Relaxed structures: F-43m YNiSb(110) on I-42d CuGaSe2(110)

3 cells of YNiSb(110) on 2 of CuGaSe2(110), with [1-1-2] along [1-10]; the film is strained by +2.3% and +1.0% in the plane and −0.9% along its normal. The learned potential PET-MAD placed the film on the substrate, for up to three pairs of terminations. DFT then relaxed up to 6 Å on each side of the interface, with the rest of the substrate held and the rest of the film rigid, and the same atoms of each slab alone.

The interface (24 Cu, 24 Ga, 30 Ni, 30 Sb, 48 Se and 30 Y atoms), relaxed in r2SCAN+rVV10:
186
Lattice="4.6083 6.4309 0 -8.9742 6.4309 0 0 0 57.6" pbc="T T F"
Se -3.401 2.473 6.634
Se -5.584 8.904 6.634
Se -7.938 5.701 6.975
Se -1.146 5.7 6.975
Cu -1.494 3.41 7.579
Ga -5.898 6.819 7.554
Ga 0.893 6.819 7.554
Cu -3.676 9.841 7.579
Cu -6.474 9.459 8.775
Cu 0.317 9.459 8.775
Se 0.098 2.423 8.988
Se -4.485 5.522 8.984
Se 2.306 5.522 8.984
Ga -2.25 6.434 8.973
Ga 4.541 6.435 8.973
Se -2.085 8.853 8.988
Ga -1.067 3.226 10.943
Cu -5.586 6.423 10.929
Cu 1.205 6.423 10.929
Se -5.537 8.832 10.919
Se 1.254 8.832 10.919
Ga -3.25 9.657 10.943
Se -7.863 5.647 10.963
Se -1.071 5.647 10.963
Cu 0 0 12.922
Se 0.021 2.399 12.937
Ga -4.487 3.215 12.922
Ga 2.304 3.215 12.922
Se -4.448 5.639 12.907
Se 2.343 5.639 12.907
Cu -2.183 6.431 12.922
Se -2.161 8.83 12.937
Se -3.356 2.424 14.915
Cu -1.091 3.215 14.9
Se -1.07 5.615 14.885
Ga -5.579 6.431 14.9
Ga 1.213 6.431 14.9
Se -5.539 8.855 14.915
Cu -3.274 9.646 14.9
Se -3.253 12.045 14.885
Ga 0 0 16.878
Se 0.039 2.424 16.863
Cu -4.487 3.215 16.878
Cu 2.304 3.215 16.878
Se -4.466 5.615 16.893
Se 2.326 5.615 16.893
Ga -2.183 6.431 16.878
Se -2.144 8.855 16.863
Se -5.557 8.83 18.84
Se 1.234 8.83 18.84
Ga -1.091 3.215 18.856
Se -7.843 5.639 18.871
Se -1.052 5.639 18.871
Cu -5.579 6.431 18.856
Cu 1.213 6.431 18.856
Ga -3.274 9.646 18.856
Cu 0 0 20.834
Se 0.021 2.399 20.849
Ga -4.487 3.215 20.834
Ga 2.304 3.215 20.834
Se -4.448 5.639 20.818
Se 2.343 5.639 20.818
Cu -2.183 6.431 20.834
Se -2.161 8.83 20.849
Se -3.356 2.424 22.827
Cu -1.091 3.215 22.811
Se -1.07 5.615 22.796
Ga -5.579 6.431 22.811
Ga 1.213 6.431 22.811
Se -5.539 8.855 22.827
Cu -3.274 9.646 22.811
Se -3.253 12.045 22.796
Cu 2.22 3.232 24.718
Se -2.122 8.864 24.728
Ga -0.008 0.056 24.765
Se -0.029 2.471 24.824
Cu -4.466 3.208 24.822
Se -4.42 5.614 24.752
Se 2.346 5.624 24.831
Ga -2.115 6.449 24.824
Cu -5.614 6.673 26.569
Ga -3.384 9.621 26.637
Se -7.804 5.662 26.711
Ga -1.229 3.283 26.81
Se -0.853 5.689 26.794
Se 1.157 8.773 26.806
Se -5.701 9.045 26.836
Cu 1.468 6.384 26.987
Se -4.057 5.652 28.161
Cu 4.42 6.508 28.433
Se -2.379 9.03 28.686
Se -0.202 2.394 28.843
Cu -1.888 6.649 28.78
Ga -4.462 3.278 28.93
Ga -5.566 7.53 28.948
Se 2.426 5.497 29.043
Y -4.964 10.155 30.622
Y 2.358 7.949 30.712
Y -3.748 5.783 30.966
Sb -0.681 6.875 31.083
Sb -6.702 4.918 31.209
Ni 1.454 5.253 31.195
Ni -6.067 7.538 31.159
Ni 0.116 9.484 31.194
Sb 0.986 2.78 31.318
Ni -0.805 2.109 33.14
Sb -3.054 3.65 33.212
Sb 2.992 5.832 33.17
Ni -2.301 6.423 33.232
Sb -4.531 8.036 33.19
Ni -3.75 10.684 33.182
Y -0.116 4.811 33.334
Y -7.61 6.9 33.34
Y -1.507 9.04 33.266
Y -3.802 5.851 35.419
Y 2.277 7.987 35.418
Y -5.249 10.147 35.427
Sb 0.699 2.65 35.468
Ni 1.505 5.345 35.469
Sb -0.768 6.947 35.483
Ni -6.016 7.487 35.473
Ni 0.043 9.617 35.471
Sb -2.211 11.201 35.472
Ni -0.818 2.119 37.654
Sb -3.066 3.714 37.653
Y -0.044 4.781 37.654
Sb 2.998 5.857 37.653
Ni -2.273 6.406 37.654
Y -7.562 6.925 37.654
Sb -4.521 8.001 37.653
Y -1.499 9.068 37.654
Ni -3.728 10.693 37.654
Sb 0.694 2.642 39.863
Ni 1.487 5.334 39.864
Y -3.803 5.853 39.864
Sb -0.762 6.929 39.863
Ni -6.032 7.478 39.864
Y 2.261 7.996 39.864
Ni 0.031 9.621 39.864
Y -5.258 10.14 39.864
Sb -2.217 11.216 39.863
Ni -0.818 2.119 42.075
Sb -3.066 3.714 42.073
Y -0.044 4.781 42.075
Sb 2.998 5.857 42.073
Ni -2.273 6.406 42.075
Y -7.562 6.925 42.075
Sb -4.521 8.001 42.073
Y -1.499 9.068 42.075
Ni -3.728 10.693 42.075
Sb 0.694 2.642 44.283
Ni 1.487 5.334 44.285
Y -3.803 5.853 44.285
Sb -0.762 6.929 44.283
Ni -6.032 7.478 44.285
Y 2.261 7.996 44.285
Ni 0.031 9.621 44.285
Y -5.258 10.14 44.285
Sb -2.217 11.216 44.283
Ni -0.818 2.119 46.495
Sb -3.066 3.714 46.494
Y -0.044 4.781 46.495
Sb 2.998 5.857 46.494
Ni -2.273 6.406 46.495
Y -7.562 6.925 46.495
Sb -4.521 8.001 46.494
Y -1.499 9.068 46.495
Ni -3.728 10.693 46.495
Sb 0.701 2.645 48.721
Ni 1.463 5.322 48.709
Y -3.812 5.847 48.701
Sb -0.754 6.933 48.721
Ni -6.056 7.466 48.709
Y 2.252 7.991 48.701
Ni 0.008 9.61 48.709
Y -5.267 10.134 48.701
Sb -2.21 11.22 48.721
Ni -0.877 2.09 50.727
Ni -2.333 6.378 50.727
Ni -3.788 10.665 50.727
Y -0.009 4.792 50.913
Y -7.528 6.936 50.913
Y -1.464 9.079 50.913
Sb -3.003 3.742 50.978
Sb 3.061 5.885 50.978
Sb -4.458 8.029 50.978

The strained slab of F-43m YNiSb(110) alone (30 Ni, 30 Sb and 30 Y atoms), relaxed in r2SCAN+rVV10:
90
Lattice="4.6083 6.4309 0 -8.9742 6.4309 0 0 0 33.6" pbc="T T F"
Sb 0.768 2.704 6.81
Sb -6.751 4.848 6.81
Sb -0.688 6.991 6.81
Y -3.757 5.896 6.886
Y 2.306 8.04 6.886
Y -5.212 10.184 6.886
Ni 1.488 5.358 7.085
Ni -6.031 7.502 7.085
Ni 0.033 9.646 7.085
Ni -0.859 2.13 9.066
Sb -3.024 3.757 9.052
Y -0.028 4.813 9.068
Sb 3.039 5.901 9.052
Ni -2.315 6.417 9.066
Y -7.547 6.957 9.068
Sb -4.48 8.044 9.052
Y -1.483 9.1 9.068
Ni -3.77 10.705 9.066
Sb 0.71 2.677 11.277
Ni 1.52 5.377 11.286
Y -3.789 5.887 11.27
Sb -0.745 6.964 11.277
Ni -5.998 7.521 11.286
Y 2.275 8.031 11.27
Ni 0.065 9.665 11.286
Y -5.244 10.175 11.27
Sb -2.201 11.251 11.277
Ni -0.792 2.157 13.477
Sb -3.04 3.752 13.476
Y -0.018 4.819 13.477
Sb 3.023 5.896 13.476
Ni -2.248 6.445 13.477
Y -7.537 6.963 13.477
Sb -4.496 8.04 13.476
Y -1.474 9.107 13.477
Ni -3.703 10.732 13.477
Sb 0.719 2.681 15.686
Ni 1.512 5.373 15.688
Y -3.778 5.891 15.688
Sb -0.736 6.968 15.686
Ni -6.007 7.516 15.688
Y 2.286 8.035 15.688
Ni 0.057 9.66 15.688
Y -5.233 10.178 15.688
Sb -2.192 11.255 15.686
Ni -0.792 2.157 17.898
Sb -3.04 3.752 17.897
Y -0.018 4.819 17.898
Sb 3.023 5.896 17.897
Ni -2.248 6.445 17.898
Y -7.537 6.963 17.898
Sb -4.496 8.04 17.897
Y -1.474 9.107 17.898
Ni -3.703 10.732 17.898
Sb 0.719 2.681 20.107
Ni 1.512 5.373 20.108
Y -3.778 5.891 20.108
Sb -0.736 6.968 20.107
Ni -6.007 7.516 20.108
Y 2.286 8.035 20.108
Ni 0.057 9.66 20.108
Y -5.233 10.178 20.108
Sb -2.192 11.255 20.107
Ni -0.792 2.157 22.319
Sb -3.04 3.752 22.317
Y -0.018 4.819 22.319
Sb 3.023 5.896 22.317
Ni -2.248 6.445 22.319
Y -7.537 6.963 22.319
Sb -4.496 8.04 22.317
Y -1.474 9.107 22.319
Ni -3.703 10.732 22.319
Sb 0.726 2.684 24.545
Ni 1.488 5.361 24.532
Y -3.786 5.886 24.525
Sb -0.729 6.971 24.545
Ni -6.031 7.505 24.532
Y 2.277 8.029 24.525
Ni 0.033 9.648 24.532
Y -5.242 10.173 24.525
Sb -2.184 11.258 24.545
Ni -0.852 2.129 26.551
Ni -2.307 6.416 26.551
Ni -3.763 10.704 26.551
Y 0.016 4.831 26.737
Y -7.503 6.974 26.737
Y -1.439 9.118 26.737
Sb -2.978 3.78 26.802
Sb 3.086 5.924 26.802
Sb -4.433 8.067 26.802
